Relaxed surfaces of Hf3Cr3Si3H2 (Pmmn)

Miller indices refer to the conventional cell with roughly a = 3.6 Å, b = 10.9 Å, c = 7.2 Å. A slab's termination, or an adsorbate's site, needn't be the most stable one. Unless it was free, the lattice is the bulk crystal's, which may come from another functional.

A (001) slab (12 Cr, 8 H, 12 Hf and 12 Si atoms), relaxed in r2SCAN:
44
Lattice="3.7116 0 0 0 11.1211 0 0 0 29.1829" pbc="T T F"
H 0.928 1.015 7.489
H 2.784 10.308 7.561
Hf 0.928 10.377 8.533
Hf 0.928 2.641 8.692
Hf 0.928 6.455 8.737
Si 2.784 4.56 9.184
Si 2.784 8.333 9.233
Si 2.784 0.97 9.566
Cr 0.928 4.595 11.034
Cr 2.784 6.438 10.998
Cr 0.928 8.332 10.981
Cr 2.784 10.129 11.03
Cr 0.928 0.934 11.138
Cr 2.784 2.865 11.111
Si 0.928 6.504 12.651
Si 0.928 10.134 12.681
Si 0.928 2.785 12.78
Hf 2.784 8.313 13.529
Hf 2.784 0.906 13.558
Hf 2.784 4.645 13.56
H 0.928 0.888 14.601
H 0.928 4.66 14.589
H 2.784 6.448 14.579
H 2.784 10.22 14.591
Hf 0.928 6.466 15.622
Hf 0.928 10.204 15.621
Hf 0.928 2.752 15.652
Si 2.784 8.344 16.401
Si 2.784 0.942 16.529
Si 2.784 4.573 16.5
Cr 2.784 6.494 18.043
Cr 0.928 8.425 18.07
Cr 2.784 10.155 18.146
Cr 0.928 0.877 18.183
Cr 2.784 2.771 18.199
Cr 0.928 4.568 18.15
Si 0.928 6.53 19.615
Si 0.928 2.772 19.947
Si 0.928 10.12 19.996
Hf 2.784 0.893 20.443
Hf 2.784 8.2 20.488
Hf 2.784 4.816 20.648
H 0.928 4.746 21.62
H 2.784 6.575 21.691

A (001) slab (12 Cr, 8 H, 12 Hf and 12 Si atoms, net moment 0.3 μB), relaxed in r2SCAN with the first 16 atoms held:
44
Lattice="3.7116 0 0 0 11.1211 0 0 0 28.1381" pbc="T T F"
Si 0.928 6.523 12.673
Si 0.928 10.159 12.673
Si 0.928 2.78 12.755
Hf 2.784 0.912 13.548
Hf 2.784 4.649 13.548
Hf 2.784 8.341 13.546
H 0.928 0.89 14.59
H 0.928 4.67 14.59
H 2.784 6.451 14.593
H 2.784 10.231 14.593
Hf 0.928 2.78 15.636
Hf 0.928 6.472 15.635
Hf 0.928 10.209 15.635
Si 2.784 8.341 16.428
Si 2.784 0.962 16.51
Si 2.784 4.598 16.51
H 0.928 1.059 7.521
H 0.928 4.501 7.521
H 2.784 6.317 7.512
H 2.784 10.365 7.512
Hf 0.928 6.308 8.493
Hf 0.928 10.374 8.493
Hf 0.928 2.78 8.634
Si 2.784 8.341 9.224
Si 2.784 1.006 9.476
Si 2.784 4.555 9.476
Cr 2.784 6.521 11.002
Cr 0.928 8.341 10.958
Cr 2.784 10.161 11.002
Cr 0.928 0.948 11.089
Cr 2.784 2.78 11.142
Cr 0.928 4.612 11.089
Cr 0.928 0.936 18.138
Cr 0.928 4.625 18.138
Cr 2.784 6.501 18.12
Cr 0.928 8.341 18.108
Cr 2.784 10.18 18.12
Cr 2.784 2.78 18.182
Si 0.928 2.78 19.946
Si 0.928 6.494 19.891
Si 0.928 10.187 19.891
Hf 2.784 0.912 20.435
Hf 2.784 4.649 20.435
Hf 2.784 8.341 20.421

A (011) slab (12 Cr, 8 H, 12 Hf and 12 Si atoms, net moment 0.7 μB), relaxed in r2SCAN with the first 17 atoms held:
44
Lattice="3.7116 0 0 0 13.1887 0 0 0 26.7105" pbc="T T F"
Si 0.928 11.346 11.278
Si 2.784 4.909 11.524
Hf 0.928 2.906 11.764
H 0.928 0.75 11.898
Cr 2.784 7.378 11.857
Cr 0.928 5.81 12.899
H 2.784 12.439 12.858
Hf 2.784 10.283 12.991
Si 0.928 8.28 13.232
Si 2.784 1.843 13.478
Hf 0.928 12.98 13.748
Cr 2.784 4.269 13.902
Cr 0.928 2.709 14.876
H 2.784 9.251 14.89
Hf 2.784 7.17 14.978
Si 0.928 5.168 15.313
Si 2.784 11.831 15.421
Si 2.784 11.174 7.423
Cr 2.784 0.478 7.902
Hf 0.928 9.344 7.952
H 0.928 4.263 8.592
H 2.784 5.394 8.889
Cr 0.928 12.131 8.853
Hf 2.784 3.405 9.232
Si 0.928 1.444 9.294
Si 2.784 7.993 9.369
Hf 0.928 5.941 9.805
Cr 2.784 10.494 9.902
Cr 0.928 8.92 10.847
Hf 2.784 0.222 11.012
Cr 2.784 1.1 15.841
H 0.928 7.793 15.793
Hf 0.928 9.857 15.76
Cr 0.928 12.731 16.825
Hf 2.784 4.038 17.111
Si 0.928 2 17.203
Hf 0.928 6.756 17.52
Si 2.784 8.691 17.601
Cr 2.784 11.25 17.895
H 0.928 4.815 18.098
Hf 2.784 0.947 18.783
H 2.784 3 18.861
Cr 0.928 9.736 18.881
Si 0.928 12.256 19.328

A (102) slab (30 Cr, 20 H, 30 Hf and 30 Si atoms), relaxed in r2SCAN:
110
Lattice="10.2648 0 0 0 11.1211 0 0 0 26.5866" pbc="T T F"
H 4.098 7.136 7.161
H 4.098 9.545 7.161
H 3.549 0.987 7.422
H 3.549 4.573 7.422
Si 7.179 2.78 7.537
Cr 9.738 2.78 7.476
Cr 9.785 6.464 7.543
Cr 9.785 10.218 7.543
Si 7.23 6.487 7.563
Si 7.23 10.195 7.563
Hf 5.28 8.341 8.237
Hf 2.678 2.78 8.269
Hf 2.657 6.416 8.266
Hf 2.657 10.266 8.266
Hf 5.397 0.93 8.355
Hf 5.397 4.63 8.355
Si 0.739 0.988 8.656
Cr 8.462 0.951 8.731
Si 0.739 4.573 8.656
Cr 8.462 4.61 8.731
Si 0.769 8.341 8.652
Cr 8.46 8.341 8.754
Si 4.564 2.78 10.135
Cr 7.088 2.78 10.088
Cr 7.136 6.5 10.099
Cr 7.136 10.181 10.099
H 1.976 6.456 10.158
Si 4.621 6.486 10.15
H 1.976 10.226 10.158
Si 4.621 10.195 10.15
Hf 10.207 2.78 10.632
Hf 10.192 6.488 10.61
Hf 10.192 10.194 10.61
Hf 2.71 8.341 10.847
Hf 2.686 0.931 10.884
Hf 2.686 4.629 10.884
Si 8.268 0.959 11.246
Si 8.268 4.602 11.246
H 0.644 0.895 11.349
H 0.644 4.665 11.349
Cr 5.81 8.341 11.347
Si 8.312 8.341 11.296
Cr 5.798 0.941 11.354
Cr 5.798 4.619 11.354
Cr 4.447 2.78 12.63
Cr 4.473 6.494 12.642
H 9.586 6.453 12.641
Cr 4.473 10.188 12.642
H 9.586 10.229 12.641
Si 1.931 2.78 12.744
Si 1.981 6.521 12.765
Si 1.981 10.16 12.765
Hf 7.548 2.78 13.193
Hf 7.54 6.476 13.181
Hf 7.54 10.205 13.181
Hf 0.043 0.916 13.405
Hf 0.043 4.645 13.405
Hf 0.034 8.341 13.393
Si 5.602 0.961 13.821
Si 5.602 4.6 13.821
Si 5.652 8.341 13.842
Cr 3.11 0.933 13.945
H 8.262 0.892 13.945
Cr 3.11 4.627 13.945
H 8.262 4.668 13.945
Cr 3.136 8.341 13.957
Cr 1.772 2.78 15.24
Cr 1.785 6.502 15.232
H 6.938 6.456 15.237
Cr 1.785 10.18 15.232
H 6.938 10.226 15.237
Si 9.535 2.78 15.29
Si 9.579 6.519 15.34
Si 9.579 10.162 15.34
Hf 4.873 2.78 15.739
Hf 4.897 6.492 15.702
Hf 4.897 10.19 15.702
Hf 7.655 0.927 15.976
Hf 7.655 4.633 15.976
Hf 7.641 8.341 15.954
Si 2.961 0.926 16.436
H 5.606 0.896 16.429
Si 2.961 4.635 16.436
H 5.606 4.665 16.429
Cr 0.447 0.94 16.487
Cr 0.447 4.621 16.487
Cr 0.495 8.341 16.498
Si 3.019 8.341 16.451
Cr 9.387 2.78 17.832
Si 6.814 2.78 17.935
Si 6.844 6.548 17.93
Cr 9.386 6.511 17.855
Si 6.844 10.133 17.93
Cr 9.386 10.17 17.855
Hf 2.186 6.491 18.232
Hf 2.186 10.191 18.232
Hf 4.926 0.856 18.321
Hf 2.302 2.78 18.349
Hf 4.926 4.705 18.321
Hf 4.905 8.341 18.317
Si 0.353 0.926 19.023
Cr 8.062 0.903 19.043
Si 0.353 4.634 19.023
Cr 8.062 4.657 19.043
Si 0.404 8.341 19.049
Cr 8.109 8.341 19.111
H 4.033 6.547 19.164
H 4.033 10.134 19.164
H 3.485 1.576 19.426
H 3.485 3.985 19.426

A (032) slab (30 Cr, 20 H, 30 Hf and 30 Si atoms), relaxed in r2SCAN with the first 38 atoms held:
110
Lattice="3.7116 0 0 0 30.7749 0 0 0 26.5772" pbc="T T F"
Si 0.928 21.226 11.237
Si 0.928 0.74 11.321
H 0.928 3.374 11.341
Cr 0.928 8.454 11.342
Si 0.928 10.916 11.286
H 0.928 13.58 11.391
Cr 0.928 18.738 11.39
Cr 0.928 29.017 11.37
Cr 2.784 7.137 12.625
H 2.784 12.295 12.624
Cr 2.784 27.632 12.645
Si 2.784 14.959 12.729
Cr 2.784 17.421 12.673
H 2.784 22.501 12.675
Si 2.784 25.135 12.694
Si 2.784 4.649 12.778
Hf 2.784 10.206 13.174
Hf 2.784 20.476 13.165
Hf 2.784 30.713 13.185
Hf 0.928 2.732 13.403
Hf 0.928 12.999 13.392
Hf 0.928 23.236 13.412
Si 0.928 8.288 13.799
Si 0.928 28.754 13.848
Cr 0.928 16.08 13.932
Si 0.928 18.578 13.883
H 0.928 21.212 13.903
Cr 0.928 26.291 13.904
H 0.928 0.642 13.953
Cr 0.928 5.801 13.952
Cr 2.784 4.484 15.235
H 2.784 9.563 15.237
Cr 2.784 14.695 15.207
Cr 2.784 24.974 15.187
H 2.784 30.133 15.186
Si 2.784 2.021 15.291
Si 2.784 12.197 15.256
Si 2.784 22.487 15.34
H 2.784 7.104 7.37
H 0.928 26.766 7.378
Cr 2.784 2.153 7.52
Si 2.784 9.945 7.526
Cr 2.784 12.485 7.519
H 0.928 16.361 7.478
H 2.784 17.527 7.548
Si 2.784 20.2 7.526
Cr 2.784 22.739 7.506
Si 2.784 30.375 7.596
Hf 2.784 25.88 8.249
Hf 2.784 5.322 8.301
Hf 0.928 8.035 8.262
Hf 2.784 15.635 8.264
Hf 0.928 18.28 8.295
Hf 0.928 28.57 8.373
Si 0.928 3.416 8.577
Si 0.928 13.722 8.706
Cr 0.928 21.41 8.729
Si 0.928 23.958 8.676
Cr 0.928 0.866 8.772
Cr 0.928 11.155 8.758
Cr 2.784 9.814 10.061
Cr 2.784 20.049 10.065
H 2.784 25.196 10.129
Cr 2.784 30.315 10.132
H 2.784 4.637 10.188
Si 2.784 7.319 10.156
Si 2.784 17.534 10.205
Si 2.784 27.814 10.157
Hf 2.784 2.614 10.608
Hf 2.784 12.883 10.625
Hf 2.784 23.136 10.619
Hf 0.928 5.407 10.865
Hf 0.928 15.637 10.863
Hf 0.928 25.902 10.856
Hf 2.784 7.53 15.712
Hf 2.784 17.811 15.721
Hf 2.784 28.075 15.714
Hf 0.928 0.054 15.952
Hf 0.928 10.324 15.969
Hf 0.928 20.576 15.958
Si 0.928 5.619 16.422
H 0.928 8.3 16.389
Cr 0.928 13.397 16.445
Si 0.928 15.899 16.42
H 0.928 18.517 16.448
Si 0.928 26.178 16.372
Cr 0.928 3.123 16.516
Cr 0.928 23.663 16.513
Cr 2.784 1.782 17.819
Cr 2.784 12.071 17.805
Cr 2.784 22.302 17.849
Si 2.784 19.754 17.901
Si 2.784 29.99 17.871
Si 2.784 9.521 18
Hf 2.784 15.143 18.204
Hf 2.784 4.902 18.316
Hf 0.928 7.616 18.276
Hf 0.928 17.833 18.329
Hf 2.784 25.432 18.283
Hf 0.928 28.077 18.314
Si 0.928 13.337 18.981
H 0.928 26.185 19.029
Cr 0.928 0.453 19.058
Si 0.928 2.992 19.051
Cr 0.928 10.784 19.057
Cr 0.928 20.973 19.072
Si 0.928 23.512 19.051
H 2.784 27.351 19.1
H 0.928 5.834 19.207
H 2.784 16.947 19.199
